Relaxed structures: Al0.5625Ga0.4375Sb/Al0.3125Ga0.6875Sb on GaSb(001)

Each layer is strained to the substrate's lattice, and an alloy is one quasirandom cell.

A superlattice of the two layers (Al22Ga26Sb48), relaxed in r2SCAN:
96
Lattice="8.6394 0 0 0 8.6394 0 0 0 36.9424" pbc="T T T"
Al 0.001 4.324 0.779
Ga 4.32 4.325 0.786
Al 0.001 8.635 0.786
Al 4.319 8.636 0.794
Sb 6.481 0 2.341
Sb 2.166 4.328 2.32
Sb 6.473 4.32 2.323
Sb 2.158 8.629 2.339
Al 2.162 2.166 3.868
Ga 6.476 2.169 3.868
Ga 2.162 6.469 3.868
Ga 6.476 6.47 3.866
Sb 4.329 2.166 5.409
Sb 8.629 2.168 5.405
Sb 4.32 6.473 5.398
Sb 8.638 6.471 5.395
Ga 4.325 4.324 6.937
Ga 8.634 4.324 6.936
Al 4.325 8.635 6.946
Al 8.634 8.635 6.945
Sb 2.161 0 8.486
Sb 2.159 4.319 8.466
Sb 6.48 4.326 8.478
Sb 6.478 8.629 8.5
Al 2.162 2.167 10.028
Al 6.478 2.165 10.033
Al 2.16 6.473 10.024
Ga 6.476 6.469 10.029
Sb 0 2.161 11.578
Sb 4.319 2.169 11.585
Sb 4.327 6.471 11.573
Sb 8.63 6.478 11.566
Ga 4.325 4.325 13.123
Al 8.636 4.325 13.119
Al 4.324 8.635 13.124
Al 8.635 8.635 13.124
Sb 6.478 0 14.681
Sb 2.167 4.328 14.654
Sb 6.473 4.32 14.667
Sb 2.162 8.629 14.667
Al 2.164 2.164 16.201
Ga 6.473 2.167 16.208
Ga 2.166 6.472 16.201
Ga 6.474 6.473 16.206
Sb 8.633 2.163 17.739
Sb 0.003 6.478 17.729
Sb 4.317 6.473 17.742
Sb 4.325 2.166 17.752
Ga 4.319 4.324 19.285
Al 8.638 4.325 19.282
Al 0 8.636 19.282
Al 4.321 8.636 19.29
Sb 2.159 0.001 20.836
Sb 2.167 4.32 20.829
Sb 6.472 4.329 20.823
Sb 6.482 8.63 20.831
Ga 2.163 2.163 22.37
Al 6.478 2.162 22.365
Ga 2.163 6.478 22.367
Ga 6.477 6.477 22.366
Sb 0.007 2.163 23.903
Sb 4.314 2.16 23.906
Sb 4.322 6.481 23.896
Sb 8.638 6.478 23.892
Ga 0.001 4.325 25.428
Ga 4.319 4.325 25.428
Ga 0.002 8.636 25.428
Ga 4.319 8.636 25.429
Sb 6.478 0 26.96
Sb 2.16 4.33 26.953
Sb 6.48 4.321 26.956
Sb 2.163 8.631 26.957
Al 2.161 2.163 28.491
Ga 6.476 2.163 28.489
Ga 2.163 6.478 28.486
Ga 6.477 6.477 28.488
Sb 4.327 2.167 30.034
Sb 8.631 2.16 30.027
Sb 0.003 6.482 30.015
Sb 4.318 6.473 30.023
Ga 4.321 4.325 31.569
Al 8.637 4.325 31.564
Al 4.322 8.636 31.572
Al 8.638 8.636 31.571
Sb 2.162 0.001 33.119
Sb 2.167 4.32 33.108
Sb 6.473 4.329 33.105
Sb 6.478 8.63 33.116
Ga 2.167 2.165 34.649
Al 6.475 2.164 34.648
Ga 2.166 6.475 34.647
Ga 6.474 6.474 34.647
Sb 0.008 2.161 36.183
Sb 4.313 2.166 36.197
Sb 4.322 6.474 36.186
Sb 8.638 6.479 36.172
